Relaxed crystal structures

SmRu2Al10 (Cmcm), relaxed in r2SCAN:
{"group": "Cmcm", "cell": {"a": 9.046, "b": 10.221, "c": 9.104}, "sites": [["Sm", "4c", 0, 0.1246, 0.25], ["Ru", "8d", 0.25, 0.25, 0], ["Al", "8e", 0.2277, 0, 0], ["Al", "8f", 0, 0.1604, 0.601], ["Al", "8f", 0, 0.3776, 0.0513], ["Al", "8g", 0.1494, 0.6302, 0.25], ["Al", "8g", 0.2264, 0.3645, 0.25]]}

SmAuAl3 (I4mm), relaxed in r2SCAN:
{"group": "I4mm", "cell": {"a": 4.261, "c": 10.918}, "sites": [["Sm", "2a", 0, 0, 0], ["Au", "2a", 0, 0, 0.6355], ["Al", "2a", 0, 0, 0.4104], ["Al", "4b", 0, 0.5, 0.2615]]}

SmPd2Al2 (P4/nmm), relaxed in r2SCAN:
{"group": "P4/nmm", "origin": 2, "cell": {"a": 4.336, "c": 10.004}, "sites": [["Sm", "2c", 0.25, 0.25, 0.7521], ["Pd", "2a", 0.75, 0.25, 0], ["Al", "2c", 0.25, 0.25, 0.1244], ["Al", "2b", 0.75, 0.25, 0.5], ["Pd", "2c", 0.25, 0.25, 0.3694]]}

SmAu4Al6 (I4/mmm), relaxed in r2SCAN:
{"group": "I4/mmm", "cell": {"a": 4.26, "c": 22.974}, "sites": [["Sm", "2a", 0, 0, 0], ["Au", "4e", 0, 0, 0.4409], ["Au", "4e", 0, 0, 0.1857], ["Al", "8g", 0, 0.5, 0.1205], ["Al", "4d", 0, 0.5, 0.25]]}

SmRu2Al2B (P4/mmm), relaxed in r2SCAN:
{"group": "P4/mmm", "cell": {"a": 4.188, "c": 5.513}, "sites": [["Sm", "1b", 0, 0, 0.5], ["Ru", "2f", 0, 0.5, 0], ["Al", "2h", 0.5, 0.5, 0.2567], ["B", "1a", 0, 0, 0]]}

Sm2Pt9Al14 (I4/mmm), relaxed in PBEsol:
{"group": "I4/mmm", "cell": {"a": 4.172, "c": 50.452}, "sites": [["Sm", "4e", 0, 0, 0.1973], ["Pt", "2a", 0, 0, 0], ["Pt", "4e", 0, 0, 0.4418], ["Pt", "4e", 0, 0, 0.1167], ["Pt", "4e", 0, 0, 0.3258], ["Pt", "4d", 0, 0.5, 0.25], ["Al", "8g", 0, 0.5, 0.0292], ["Al", "8g", 0, 0.5, 0.0876], ["Al", "8g", 0, 0.5, 0.1454], ["Al", "4e", 0, 0, 0.2771]]}

Sm2Au9Al14 (I4/mmm), relaxed in r2SCAN:
{"group": "I4/mmm", "cell": {"a": 4.29, "c": 50.932}, "sites": [["Sm", "4e", 0, 0, 0.1972], ["Au", "2a", 0, 0, 0], ["Au", "4e", 0, 0, 0.4417], ["Au", "4e", 0, 0, 0.1164], ["Au", "4e", 0, 0, 0.3264], ["Au", "4d", 0, 0.5, 0.25], ["Al", "8g", 0, 0.5, 0.0292], ["Al", "8g", 0, 0.5, 0.0873], ["Al", "8g", 0, 0.5, 0.1456], ["Al", "4e", 0, 0, 0.2776]]}

SmMgAu4Al5 (I-4m2), relaxed in PBEsol:
{"group": "I-4m2", "cell": {"a": 4.285, "c": 22.999}, "sites": [["Sm", "2a", 0, 0, 0], ["Au", "4e", 0, 0, 0.442], ["Au", "4e", 0, 0, 0.1808], ["Al", "4f", 0, 0.5, 0.1172], ["Al", "4f", 0, 0.5, 0.8814], ["Mg", "2c", 0, 0.5, 0.25], ["Al", "2d", 0, 0.5, 0.75]]}

NaSmAu5Al6 (I4mm), relaxed in r2SCAN:
{"group": "I4mm", "cell": {"a": 4.245, "c": 28.241}, "sites": [["Sm", "2a", 0, 0, 0], ["Na", "2a", 0, 0, 0.6973], ["Au", "2a", 0, 0, 0.549], ["Au", "2a", 0, 0, 0.1489], ["Au", "2a", 0, 0, 0.2457], ["Au", "2a", 0, 0, 0.8489], ["Au", "2a", 0, 0, 0.4526], ["Al", "4b", 0, 0.5, 0.0985], ["Al", "4b", 0, 0.5, 0.2961], ["Al", "4b", 0, 0.5, 0.4021]]}

Sm2Au10Al13 (I-4m2), relaxed in r2SCAN:
{"group": "I-4m2", "cell": {"a": 4.197, "c": 53.98}, "sites": [["Sm", "4e", 0, 0, 0.195], ["Au", "2a", 0, 0, 0], ["Au", "4e", 0, 0, 0.4436], ["Au", "4e", 0, 0, 0.1125], ["Au", "4e", 0, 0, 0.3321], ["Au", "4e", 0, 0, 0.2822], ["Au", "2c", 0, 0.5, 0.25], ["Al", "2d", 0, 0.5, 0.75], ["Al", "4f", 0, 0.5, 0.0279], ["Al", "4f", 0, 0.5, 0.9722], ["Al", "4f", 0, 0.5, 0.0843], ["Al", "4f", 0, 0.5, 0.9156], ["Al", "4f", 0, 0.5, 0.1407], ["Al", "4f", 0, 0.5, 0.8594]]}

SmPd3Al9 (R32), relaxed in PBEsol:
{"group": "R32", "cell": {"a": 7.468, "c": 28.275}, "sites": [["Sm", "6c", 0, 0, 0.1668], ["Pd", "18f", 0.3333, 0.0076, 0.0851], ["Al", "18f", 0.3333, 0.3391, 0.1011], ["Al", "9e", 0.2043, 0, 0.5], ["Al", "9d", 0.3337, 0, 0], ["Al", "6c", 0, 0, 0.0501], ["Al", "6c", 0, 0, 0.2837], ["Al", "6c", 0, 0, 0.3844]]}

SmPd3Al9 (R32), relaxed in r2SCAN:
{"group": "R32", "cell": {"a": 7.489, "c": 28.355}, "sites": [["Sm", "6c", 0, 0, 0.1669], ["Pd", "18f", 0.3333, 0.0074, 0.0847], ["Al", "18f", 0.3332, 0.3402, 0.1006], ["Al", "9e", 0.203, 0, 0.5], ["Al", "9d", 0.3332, 0, 0], ["Al", "6c", 0, 0, 0.0499], ["Al", "6c", 0, 0, 0.2837], ["Al", "6c", 0, 0, 0.3837]]}

SmPt3Al9 (R32), relaxed in PBEsol:
{"group": "R32", "cell": {"a": 7.469, "c": 28.292}, "sites": [["Sm", "6c", 0, 0, 0.1668], ["Pt", "18f", 0.3334, 0.0074, 0.0851], ["Al", "18f", 0.3333, 0.3384, 0.1019], ["Al", "9e", 0.204, 0, 0.5], ["Al", "9d", 0.3334, 0, 0], ["Al", "6c", 0, 0, 0.0506], ["Al", "6c", 0, 0, 0.2833], ["Al", "6c", 0, 0, 0.3853]]}

Sm2Au9Al14 (I4/mmm), relaxed in r2SCAN:
{"group": "I4/mmm", "cell": {"a": 4.244, "c": 52.307}, "sites": [["Sm", "4e", 0, 0, 0.1962], ["Au", "2a", 0, 0, 0], ["Au", "4e", 0, 0, 0.4423], ["Au", "4e", 0, 0, 0.1148], ["Au", "4e", 0, 0, 0.3292], ["Al", "4d", 0, 0.5, 0.25], ["Al", "8g", 0, 0.5, 0.0287], ["Al", "8g", 0, 0.5, 0.0863], ["Al", "8g", 0, 0.5, 0.1435], ["Au", "4e", 0, 0, 0.2772]]}
